Relaxed structures from a DFT study of interstitial Ag in Si (Fd-3m)

They can include metastable forms and reference structures, such as a clean host or a free molecule. Learned potentials proposed many of the starting structures, and made any amorphous part.

A periodic cell (AgSi256, charge +1), relaxed in HSE06:
257
Lattice="-10.8781 10.8781 10.8781 10.8781 -10.8781 10.8781 10.8781 10.8781 -10.8781" pbc="T T T"
Si 9.517 9.519 -9.514
Si 10.877 8.159 -8.155
Si 8.158 10.878 -8.156
Si 9.518 6.797 -6.798
Si 14.956 6.798 -6.797
Si 6.802 9.513 -6.799
Si 5.438 5.439 -5.439
Si 10.878 5.439 -5.439
Si 8.16 8.155 -5.438
Si 5.443 10.867 -5.437
Si 9.518 4.081 -4.08
Si 14.956 4.08 -4.081
Si 6.798 6.798 -4.081
Si 12.238 6.798 -4.081
Si 4.079 9.512 -4.079
Si 9.525 9.511 -4.081
Si 6.821 12.215 -4.086
Si 4.161 14.875 -3.997
Si 16.313 2.723 -2.721
Si 2.719 5.439 -2.72
Si 8.156 5.438 -2.723
Si 13.597 5.439 -2.723
Si 5.439 8.155 -2.719
Si 10.881 8.155 -2.721
Si 2.721 10.867 -2.715
Si 8.172 10.865 -2.715
Si 5.505 13.531 -2.653
Si 2.719 16.317 -2.66
Si 4.08 1.365 -1.356
Si 1.361 4.08 -1.36
Si 6.791 4.081 -1.367
Si 12.237 4.079 -1.366
Si 4.077 6.798 -1.36
Si 9.514 6.8 -1.365
Si 1.359 9.513 -1.356
Si 6.799 9.514 -1.359
Si 4.072 12.215 -1.337
Si 1.345 14.943 -1.341
Si -0.005 0.014 0.014
Si 5.436 0 0.001
Si 16.314 0 0
Si 2.718 2.723 0.002
Si 8.145 2.715 -0.013
Si 13.595 2.715 -0.011
Si 0.003 5.44 -0.002
Si 5.435 5.438 -0.002
Si 10.874 5.437 -0.011
Si 2.72 8.155 0.002
Si 8.158 8.156 0
Si 0.002 10.878 0
Si 5.443 10.865 0.014
Si 2.721 13.594 0.011
Si -0.005 16.319 0.011
Si 12.244 1.337 1.337
Si 9.495 4.086 1.337
Si 14.971 4.065 1.342
Si 12.223 6.813 1.342
Si 4.08 -1.356 1.365
Si 1.361 1.367 1.367
Si 6.794 1.359 1.36
Si 17.681 1.355 1.355
Si -1.355 4.079 1.356
Si 4.078 4.081 1.36
Si 1.36 6.797 1.361
Si 6.793 6.8 1.356
Si -1.356 9.519 1.36
Si 4.077 9.511 1.367
Si 9.513 9.523 1.355
Si 1.359 12.234 1.365
Si 6.799 12.238 1.364
Si -1.364 14.957 1.365
Si 4.079 14.957 1.366
Si 1.359 17.677 1.366
Si 5.435 -2.723 2.721
Si 16.313 -2.721 2.723
Si 2.718 0.002 2.723
Si 8.145 -0.013 2.715
Si 13.595 -0.011 2.716
Si 0.001 2.723 2.723
Si 5.435 2.719 2.719
Si 10.811 2.653 2.653
Si 16.322 2.714 2.715
Si -2.709 5.441 2.716
Si 2.719 5.439 2.72
Si 8.147 5.437 2.716
Si 13.597 5.439 2.66
Si 0.003 8.159 2.719
Si 5.437 8.155 2.723
Si 10.872 8.164 2.715
Si -2.706 10.892 2.715
Si 2.72 10.876 2.723
Si 8.158 10.879 2.722
Si 0.003 13.601 2.721
Si 5.439 13.597 2.723
Si -2.722 16.318 2.723
Si 2.719 16.317 2.723
Si 12.155 3.997 3.997
Si 9.518 -4.08 4.081
Si 14.956 -4.081 4.08
Si 1.361 -1.36 4.08
Si 6.791 -1.367 4.081
Si 12.237 -1.366 4.079
Si 9.495 1.337 4.086
Si 14.971 1.341 4.065
Si -1.355 1.356 4.079
Si 4.078 1.36 4.081
Si -4.062 4.065 4.065
Si 1.361 4.08 4.081
Si 6.792 4.079 4.079
Si -1.354 6.799 4.079
Si 4.077 6.798 4.081
Si 9.499 6.813 4.065
Si -4.057 9.541 4.086
Si 1.36 9.518 4.081
Si 6.793 9.522 4.079
Si -1.353 12.245 4.081
Si 4.077 12.239 4.08
Si -4.08 14.958 4.081
Si 1.36 14.959 4.081
Si 5.438 -5.439 5.439
Si 10.878 -5.439 5.439
Si 2.719 -2.72 5.439
Si 8.156 -2.723 5.438
Si 13.597 -2.723 5.439
Si 0.003 -0.002 5.44
Si 5.435 -0.002 5.438
Si 10.873 -0.011 5.438
Si -2.709 2.715 5.441
Si 2.719 2.72 5.439
Si 8.147 2.715 5.438
Si 13.597 2.66 5.439
Si -5.38 5.439 5.439
Si 0.003 5.439 5.439
Si 5.435 5.439 5.439
Si 10.818 5.439 5.439
Ag 13.598 5.439 5.439
Si -2.709 8.163 5.438
Si 2.719 8.158 5.439
Si 8.147 8.163 5.441
Si -5.436 10.889 5.438
Si 0.003 10.88 5.438
Si 5.435 10.88 5.44
Si -2.718 13.601 5.438
Si 2.719 13.598 5.439
Si 9.518 -6.798 6.797
Si 14.956 -6.797 6.798
Si 6.798 -4.081 6.798
Si 12.238 -4.081 6.798
Si 4.077 -1.36 6.798
Si 9.514 -1.365 6.8
Si 12.223 1.341 6.813
Si 1.36 1.36 6.797
Si 6.793 1.356 6.8
Si -1.354 4.079 6.799
Si 4.077 4.08 6.798
Si 9.499 4.065 6.813
Si -4.062 6.813 6.813
Si 1.361 6.798 6.798
Si 6.792 6.799 6.799
Si -6.785 9.537 6.813
Si -1.355 9.522 6.8
Si 4.078 9.518 6.797
Si 9.495 9.541 6.793
Si -4.076 12.243 6.8
Si 1.361 12.239 6.798
Si 6.791 12.245 6.797
Si 12.155 6.881 6.881
Si 10.877 -8.155 8.16
Si 8.16 -5.438 8.156
Si 5.439 -2.719 8.155
Si 10.881 -2.721 8.155
Si 2.72 0.002 8.156
Si 8.158 0 8.156
Si 0.003 2.719 8.16
Si 5.437 2.723 8.155
Si 10.872 2.714 8.164
Si -2.709 5.438 8.163
Si 2.719 5.439 8.158
Si 8.147 5.441 8.163
Si -5.435 8.164 8.164
Si 0.001 8.155 8.155
Si 5.435 8.159 8.16
Si 10.811 8.225 8.225
Si -8.161 10.889 8.163
Si -2.72 10.878 8.156
Si 2.718 10.876 8.156
Si 8.145 10.892 8.164
Si -5.443 13.599 8.155
Si -0.001 13.597 8.155
Si 9.517 -9.514 9.519
Si 6.802 -6.8 9.513
Si 4.079 -4.079 9.512
Si 9.525 -4.081 9.512
Si 1.359 -1.356 9.513
Si 6.799 -1.359 9.514
Si -1.356 1.359 9.519
Si 4.077 1.367 9.511
Si 9.513 1.355 9.523
Si -4.057 4.086 9.541
Si 1.36 4.081 9.518
Si 6.793 4.079 9.522
Si -6.785 6.813 9.537
Si -1.355 6.8 9.522
Si 4.078 6.797 9.518
Si 9.495 6.793 9.541
Si -9.512 9.541 9.541
Si -4.075 9.523 9.523
Si 1.361 9.512 9.512
Si 6.794 9.519 9.519
Si -1.361 12.238 9.514
Si 4.08 12.234 9.513
Si 8.158 -8.156 10.878
Si 5.443 -5.437 10.867
Si 2.721 -2.715 10.867
Si 8.172 -2.715 10.865
Si 0.002 0 10.878
Si 5.443 0.014 10.865
Si -2.707 2.715 10.892
Si 2.72 2.723 10.876
Si 8.158 2.722 10.879
Si -5.435 5.437 10.889
Si 0.003 5.438 10.88
Si 5.435 5.44 10.88
Si -8.161 8.163 10.889
Si -2.72 8.156 10.879
Si 2.718 8.155 10.876
Si 8.145 8.163 10.892
Si -0.005 10.865 10.865
Si 6.821 -4.086 12.215
Si 4.072 -1.337 12.215
Si 1.359 1.365 12.234
Si 6.799 1.364 12.238
Si -1.353 4.081 12.245
Si 4.077 4.08 12.239
Si -4.076 6.8 12.244
Si 1.361 6.798 12.239
Si 6.791 6.797 12.245
Si -1.361 9.514 12.238
Si 4.08 9.513 12.234
Si 5.505 -2.653 13.531
Si 2.721 0.011 13.594
Si 0.003 2.721 13.601
Si 5.439 2.723 13.597
Si -2.718 5.438 13.601
Si 2.719 5.439 13.598
Si -0.001 8.155 13.597
Si 4.161 -3.997 14.875
Si 1.345 -1.341 14.943
Si -1.364 1.365 14.957
Si 4.079 1.366 14.957
Si -4.08 4.081 14.958
Si 1.36 4.081 14.959
Si 2.719 -2.66 16.317
Si -0.005 0.011 16.319
Si -2.722 2.723 16.318
Si 2.719 2.723 16.317
Si 1.359 1.366 17.678

A periodic cell (AgSi256, charge +1), relaxed in DD-r2SCAN (8.5% exact exchange):
257
Lattice="-10.8755 10.8755 10.8755 10.8755 -10.8755 10.8755 10.8755 10.8755 -10.8755" pbc="T T T"
Si 9.515 9.517 -9.512
Si 10.874 8.158 -8.153
Si 8.156 10.876 -8.153
Si 9.516 6.796 -6.796
Si 14.952 6.797 -6.795
Si 6.8 9.511 -6.797
Si 5.436 5.438 -5.437
Si 10.875 5.438 -5.437
Si 8.157 8.154 -5.437
Si 5.441 10.865 -5.436
Si 9.516 4.08 -4.078
Si 14.952 4.08 -4.079
Si 6.795 6.797 -4.079
Si 12.235 6.797 -4.079
Si 4.078 9.511 -4.078
Si 9.522 9.51 -4.08
Si 6.818 12.214 -4.084
Si 4.157 14.874 -3.997
Si 5.433 2.721 -2.722
Si 16.309 2.723 -2.72
Si 2.718 5.438 -2.719
Si 8.154 5.438 -2.721
Si 13.593 5.438 -2.722
Si 5.437 8.154 -2.718
Si 10.878 8.154 -2.719
Si 2.72 10.866 -2.714
Si 8.169 10.863 -2.714
Si 5.501 13.531 -2.654
Si 2.718 16.314 -2.66
Si 4.078 1.365 -1.355
Si 1.36 4.08 -1.359
Si 6.789 4.081 -1.366
Si 12.233 4.078 -1.365
Si 4.076 6.797 -1.359
Si 9.511 6.799 -1.364
Si 1.358 9.512 -1.355
Si 6.796 9.513 -1.358
Si 4.071 12.214 -1.337
Si 1.344 14.94 -1.341
Si -0.006 0.014 0.014
Si 5.434 0.001 0.001
Si 16.309 0 0
Si 2.717 2.723 0.003
Si 8.142 2.715 -0.013
Si 13.592 2.715 -0.01
Si 0.002 5.439 -0.001
Si 5.434 5.438 -0.001
Si 10.87 5.437 -0.01
Si 2.718 8.154 0.003
Si 8.155 8.155 0
Si 0.002 10.876 0.001
Si 5.441 10.863 0.014
Si 2.72 13.591 0.011
Si -0.005 16.315 0.011
Si 12.24 1.338 1.338
Si 9.493 4.085 1.338
Si 14.967 4.065 1.342
Si 12.22 6.812 1.342
Si 4.078 -1.356 1.365
Si 1.36 1.367 1.367
Si 6.792 1.36 1.36
Si 17.676 1.355 1.356
Si -1.355 4.078 1.357
Si 4.076 4.081 1.361
Si 1.359 6.796 1.361
Si 6.791 6.799 1.357
Si -1.357 9.517 1.36
Si 4.075 9.51 1.367
Si 9.51 9.521 1.356
Si 1.358 12.232 1.365
Si 6.797 12.235 1.364
Si -1.364 14.954 1.365
Si 4.078 14.954 1.366
Si 1.358 17.673 1.366
Si 5.433 -2.722 2.721
Si 16.309 -2.72 2.723
Si 2.717 0.002 2.722
Si 8.142 -0.013 2.715
Si 13.592 -0.01 2.715
Si 0 2.723 2.723
Si 5.433 2.719 2.719
Si 10.81 2.655 2.655
Si 16.317 2.714 2.714
Si -2.71 5.44 2.715
Si 2.718 5.438 2.72
Si 8.145 5.437 2.716
Si 13.593 5.438 2.661
Si 0.002 8.158 2.719
Si 5.435 8.154 2.723
Si 10.869 8.162 2.714
Si -2.707 10.889 2.715
Si 2.718 10.874 2.723
Si 8.155 10.877 2.722
Si 0.002 13.598 2.721
Si 5.437 13.594 2.723
Si -2.722 16.314 2.722
Si 2.718 16.314 2.723
Si 12.154 3.998 3.999
Si 9.516 -4.079 4.08
Si 14.952 -4.08 4.08
Si 1.36 -1.36 4.08
Si 6.789 -1.366 4.081
Si 12.234 -1.365 4.079
Si 9.493 1.338 4.085
Si 14.967 1.342 4.065
Si -1.355 1.356 4.078
Si 4.076 1.36 4.08
Si -4.062 4.065 4.065
Si 1.36 4.08 4.08
Si 6.79 4.079 4.079
Si -1.355 6.798 4.079
Si 4.076 6.797 4.08
Si 9.497 6.812 4.065
Si -4.057 9.539 4.085
Si 1.359 9.516 4.08
Si 6.791 9.52 4.078
Si -1.354 12.242 4.081
Si 4.076 12.236 4.08
Si -4.08 14.955 4.08
Si 1.359 14.955 4.081
Si 5.436 -5.437 5.438
Si 10.875 -5.437 5.439
Si 2.718 -2.719 5.438
Si 8.154 -2.721 5.438
Si 13.593 -2.722 5.438
Si 0.002 -0.002 5.439
Si 5.434 -0.001 5.438
Si 10.87 -0.01 5.436
Si -2.709 2.715 5.44
Si 2.718 2.72 5.438
Si 8.145 2.715 5.437
Si 13.593 2.661 5.438
Si -5.38 5.438 5.438
Si 0.002 5.438 5.438
Si 5.433 5.438 5.438
Si 10.816 5.438 5.438
Ag 13.593 5.438 5.438
Si -2.709 8.161 5.437
Si 2.718 8.157 5.438
Si 8.145 8.161 5.44
Si -5.435 10.887 5.437
Si 0.002 10.878 5.438
Si 5.434 10.878 5.439
Si -2.718 13.598 5.438
Si 2.718 13.596 5.438
Si 9.516 -6.796 6.796
Si 14.952 -6.795 6.797
Si 6.795 -4.079 6.797
Si 12.235 -4.079 6.797
Si 4.076 -1.36 6.797
Si 9.511 -1.364 6.799
Si 12.22 1.342 6.812
Si 1.359 1.36 6.796
Si 6.791 1.356 6.799
Si -1.354 4.078 6.798
Si 4.076 4.08 6.797
Si 9.497 4.065 6.812
Si -4.061 6.812 6.812
Si 1.36 6.797 6.797
Si 6.79 6.798 6.798
Si -6.784 9.534 6.812
Si -1.355 9.52 6.799
Si 4.076 9.516 6.796
Si 9.493 9.539 6.792
Si -4.076 12.241 6.799
Si 1.36 12.236 6.797
Si 6.789 12.242 6.796
Si 12.154 6.878 6.878
Si 10.874 -8.153 8.158
Si 8.157 -5.436 8.154
Si 5.437 -2.718 8.154
Si 10.878 -2.719 8.154
Si 2.719 0.002 8.154
Si 8.155 0 8.154
Si 0.002 2.718 8.158
Si 5.435 2.723 8.154
Si 10.869 2.714 8.162
Si -2.709 5.436 8.161
Si 2.718 5.438 8.157
Si 8.145 5.44 8.161
Si -5.434 8.162 8.162
Si 0 8.154 8.154
Si 5.433 8.158 8.158
Si 10.81 8.222 8.222
Si -8.159 10.887 8.161
Si -2.72 10.876 8.155
Si 2.717 10.874 8.154
Si 8.142 10.889 8.162
Si -0.002 13.594 8.154
Si 9.515 -9.512 9.517
Si 6.799 -6.797 9.511
Si 4.077 -4.077 9.511
Si 9.522 -4.08 9.51
Si 1.358 -1.355 9.511
Si 6.796 -1.359 9.513
Si -1.356 1.36 9.517
Si 4.075 1.367 9.51
Si 9.51 1.355 9.521
Si -4.057 4.085 9.539
Si 1.359 4.08 9.516
Si 6.791 4.078 9.52
Si -6.784 6.812 9.535
Si -1.355 6.798 9.52
Si 4.076 6.796 9.516
Si 9.493 6.792 9.539
Si -9.511 9.539 9.539
Si -4.075 9.521 9.521
Si 1.36 9.51 9.51
Si 6.792 9.517 9.517
Si -1.361 12.235 9.513
Si 4.078 12.232 9.511
Si 8.156 -8.153 10.876
Si 5.441 -5.435 10.866
Si 2.719 -2.714 10.866
Si 8.169 -2.714 10.863
Si 0.002 0.001 10.876
Si 5.441 0.014 10.863
Si -2.707 2.715 10.889
Si 2.719 2.722 10.874
Si 8.155 2.722 10.877
Si -5.435 5.436 10.887
Si 0.002 5.437 10.878
Si 5.434 5.439 10.878
Si -8.16 8.161 10.887
Si -2.719 8.154 10.877
Si 2.717 8.154 10.874
Si 8.142 8.162 10.889
Si -0.006 10.863 10.863
Si 6.818 -4.084 12.214
Si 4.071 -1.337 12.214
Si 1.358 1.365 12.232
Si 6.796 1.364 12.235
Si -1.354 4.081 12.242
Si 4.076 4.079 12.236
Si -4.076 6.798 12.241
Si 1.36 6.797 12.236
Si 6.789 6.796 12.242
Si -1.361 9.513 12.235
Si 4.078 9.511 12.232
Si 5.501 -2.654 13.531
Si 2.72 0.011 13.591
Si 0.002 2.721 13.599
Si 5.437 2.723 13.594
Si -2.718 5.437 13.598
Si 2.718 5.438 13.596
Si -0.002 8.154 13.594
Si 4.158 -3.997 14.874
Si 1.344 -1.341 14.94
Si -1.364 1.365 14.954
Si 4.077 1.366 14.954
Si -4.08 4.08 14.955
Si 1.359 4.081 14.956
Si 2.718 -2.66 16.314
Si -0.005 0.011 16.316
Si -2.722 2.722 16.315
Si 2.718 2.723 16.314
Si 1.358 1.366 17.674

A periodic cell (AgSi256, charge +1), relaxed in r2SCAN:
257
Lattice="-10.8885 10.8885 10.8885 10.8885 -10.8885 10.8885 10.8885 10.8885 -10.8885" pbc="T T T"
Si 9.526 9.528 -9.523
Si 10.887 8.167 -8.163
Si 8.166 10.889 -8.163
Si 9.527 6.804 -6.804
Si 14.97 6.805 -6.803
Si 6.808 9.523 -6.806
Si 5.442 5.445 -5.444
Si 10.888 5.445 -5.444
Si 8.167 8.164 -5.443
Si 5.447 10.878 -5.442
Si 9.527 4.085 -4.083
Si 14.969 4.085 -4.084
Si 6.804 6.805 -4.084
Si 12.249 6.805 -4.084
Si 4.082 9.522 -4.082
Si 9.533 9.521 -4.085
Si 6.826 12.228 -4.089
Si 4.162 14.892 -4.002
Si 5.439 2.724 -2.725
Si 16.328 2.726 -2.723
Si 2.721 5.445 -2.722
Si 8.163 5.444 -2.724
Si 13.609 5.445 -2.725
Si 5.444 8.164 -2.721
Si 10.891 8.163 -2.723
Si 2.723 10.879 -2.718
Si 8.179 10.876 -2.717
Si 5.508 13.546 -2.657
Si 2.721 16.333 -2.663
Si 4.083 1.367 -1.357
Si 1.361 4.085 -1.361
Si 6.797 4.086 -1.367
Si 12.248 4.083 -1.366
Si 4.081 6.805 -1.361
Si 9.523 6.807 -1.366
Si 1.359 9.523 -1.357
Si 6.805 9.524 -1.36
Si 4.076 12.228 -1.338
Si 1.346 14.958 -1.343
Si -0.006 0.014 0.014
Si 5.44 0.001 0.001
Si 16.329 0 0
Si 2.72 2.726 0.003
Si 8.152 2.718 -0.013
Si 13.608 2.719 -0.01
Si 0.002 5.446 -0.001
Si 5.44 5.444 -0.001
Si 10.883 5.443 -0.01
Si 2.722 8.164 0.003
Si 8.165 8.164 0
Si 0.002 10.889 0.001
Si 5.448 10.876 0.014
Si 2.723 13.607 0.011
Si -0.005 16.335 0.011
Si 12.254 1.339 1.34
Si 9.504 4.09 1.34
Si 14.985 4.07 1.344
Si 12.234 6.82 1.344
Si 4.083 -1.357 1.367
Si 1.362 1.368 1.368
Si 6.8 1.361 1.361
Si 17.697 1.357 1.357
Si -1.357 4.083 1.358
Si 4.081 4.085 1.362
Si 1.361 6.805 1.362
Si 6.799 6.807 1.358
Si -1.358 9.528 1.361
Si 4.08 9.521 1.368
Si 9.522 9.533 1.357
Si 1.359 12.247 1.367
Si 6.805 12.25 1.366
Si -1.366 14.971 1.367
Si 4.082 14.972 1.367
Si 1.36 17.694 1.368
Si 5.44 -2.725 2.724
Si 16.328 -2.723 2.726
Si 2.72 0.002 2.726
Si 8.152 -0.013 2.718
Si 13.608 -0.01 2.719
Si 0 2.726 2.726
Si 5.44 2.722 2.722
Si 10.823 2.658 2.658
Si 16.337 2.717 2.718
Si -2.713 5.447 2.719
Si 2.721 5.445 2.723
Si 8.155 5.443 2.719
Si 13.609 5.445 2.664
Si 0.002 8.168 2.722
Si 5.442 8.164 2.726
Si 10.882 8.172 2.718
Si -2.71 10.902 2.718
Si 2.722 10.887 2.726
Si 8.165 10.889 2.726
Si 0.002 13.615 2.724
Si 5.444 13.61 2.726
Si -2.725 16.334 2.726
Si 2.721 16.333 2.726
Si 12.168 4.003 4.003
Si 9.527 -4.083 4.085
Si 14.97 -4.084 4.085
Si 1.361 -1.361 4.084
Si 6.797 -1.367 4.086
Si 12.248 -1.366 4.083
Si 9.504 1.34 4.09
Si 14.985 1.344 4.07
Si -1.357 1.358 4.083
Si 4.081 1.362 4.085
Si -4.067 4.07 4.07
Si 1.362 4.085 4.085
Si 6.798 4.083 4.083
Si -1.356 6.806 4.083
Si 4.08 6.805 4.085
Si 9.509 6.82 4.07
Si 1.361 9.527 4.085
Si 6.799 9.531 4.083
Si -4.062 9.55 4.09
Si -1.355 12.257 4.086
Si 4.081 12.251 4.084
Si -4.085 14.973 4.085
Si 1.361 14.973 4.085
Si 5.442 -5.444 5.445
Si 10.888 -5.444 5.445
Si 2.721 -2.722 5.445
Si 8.163 -2.725 5.444
Si 13.61 -2.725 5.445
Si 0.002 -0.002 5.445
Si 5.44 -0.001 5.444
Si 10.883 -0.01 5.443
Si -2.713 2.719 5.446
Si 2.721 2.723 5.445
Si 8.155 2.719 5.443
Si 13.609 2.664 5.445
Si -5.387 5.445 5.445
Si 0.002 5.445 5.445
Si 5.44 5.445 5.445
Si 10.829 5.445 5.445
Ag 13.609 5.445 5.445
Si -2.713 8.171 5.443
Si 2.721 8.166 5.445
Si 8.155 8.171 5.447
Si -5.441 10.9 5.443
Si 0.002 10.891 5.444
Si 5.44 10.891 5.446
Si -2.721 13.614 5.444
Si 2.721 13.612 5.445
Si 9.527 -6.804 6.805
Si 14.969 -6.803 6.805
Si 6.804 -4.084 6.805
Si 12.25 -4.084 6.805
Si 4.081 -1.361 6.805
Si 9.523 -1.366 6.807
Si 12.234 1.344 6.82
Si 1.361 1.362 6.804
Si 6.799 1.358 6.807
Si -1.356 4.083 6.806
Si 4.08 4.085 6.805
Si 9.509 4.07 6.82
Si -4.066 6.82 6.82
Si 1.362 6.805 6.805
Si 6.798 6.806 6.806
Si -6.792 9.546 6.82
Si -1.357 9.531 6.807
Si 4.081 9.527 6.804
Si 9.504 9.55 6.8
Si -4.081 12.255 6.807
Si 1.361 12.251 6.805
Si 6.797 12.257 6.804
Si 12.168 6.886 6.887
Si 10.886 -8.162 8.168
Si 8.167 -5.443 8.164
Si 5.444 -2.721 8.164
Si 10.891 -2.723 8.163
Si 2.722 0.002 8.164
Si 8.165 0 8.164
Si 0.002 2.722 8.168
Si 5.442 2.726 8.163
Si 10.882 2.717 8.172
Si -2.713 5.443 8.171
Si 2.721 5.445 8.166
Si 8.155 5.446 8.171
Si -5.44 8.172 8.172
Si 0 8.163 8.163
Si 5.44 8.168 8.168
Si 10.823 8.232 8.232
Si -8.169 10.9 8.171
Si -2.723 10.889 8.164
Si 2.72 10.887 8.164
Si 8.152 10.902 8.172
Si -0.002 13.61 8.164
Si 9.526 -9.523 9.528
Si 6.807 -6.806 9.523
Si 4.082 -4.082 9.522
Si 9.533 -4.084 9.521
Si 1.359 -1.357 9.523
Si 6.805 -1.36 9.524
Si -1.358 1.361 9.528
Si 4.08 1.368 9.521
Si 9.522 1.357 9.533
Si -4.062 4.09 9.55
Si 1.361 4.085 9.527
Si 6.799 4.083 9.532
Si -6.792 6.82 9.546
Si -1.357 6.807 9.531
Si 4.081 6.804 9.527
Si -4.08 9.532 9.533
Si 1.362 9.521 9.521
Si 6.8 9.528 9.528
Si -1.363 12.25 9.524
Si 4.083 12.247 9.523
Si 9.504 6.8 9.55
Si -9.523 9.55 9.55
Si 8.165 -8.163 10.889
Si 5.447 -5.442 10.879
Si 2.723 -2.718 10.879
Si 8.178 -2.717 10.876
Si 0.002 0.001 10.889
Si 5.448 0.014 10.876
Si -2.71 2.718 10.902
Si 2.722 2.726 10.887
Si 8.165 2.725 10.89
Si -5.441 5.443 10.9
Si 0.002 5.444 10.891
Si 5.44 5.445 10.891
Si -8.169 8.171 10.9
Si -2.723 8.164 10.889
Si 2.72 8.164 10.887
Si 8.152 8.172 10.902
Si -0.006 10.876 10.876
Si 6.826 -4.089 12.228
Si 4.076 -1.338 12.228
Si 1.359 1.367 12.247
Si 6.805 1.366 12.25
Si -1.362 9.524 12.25
Si 4.083 9.523 12.247
Si -1.355 4.086 12.257
Si 4.081 4.084 12.251
Si -4.081 6.806 12.255
Si 1.361 6.805 12.251
Si 6.797 6.804 12.257
Si 5.508 -2.657 13.547
Si 2.723 0.011 13.607
Si 0.002 2.724 13.615
Si 5.444 2.726 13.611
Si -2.721 5.444 13.614
Si 2.721 5.445 13.612
Si -0.002 8.164 13.61
Si 4.163 -4.002 14.892
Si 1.346 -1.343 14.958
Si -1.366 1.367 14.972
Si 4.082 1.367 14.972
Si -4.085 4.085 14.973
Si 1.361 4.085 14.973
Si 2.721 -2.663 16.333
Si -0.005 0.011 16.335
Si -2.725 2.726 16.334
Si 2.721 2.726 16.333
Si 1.36 1.368 17.695
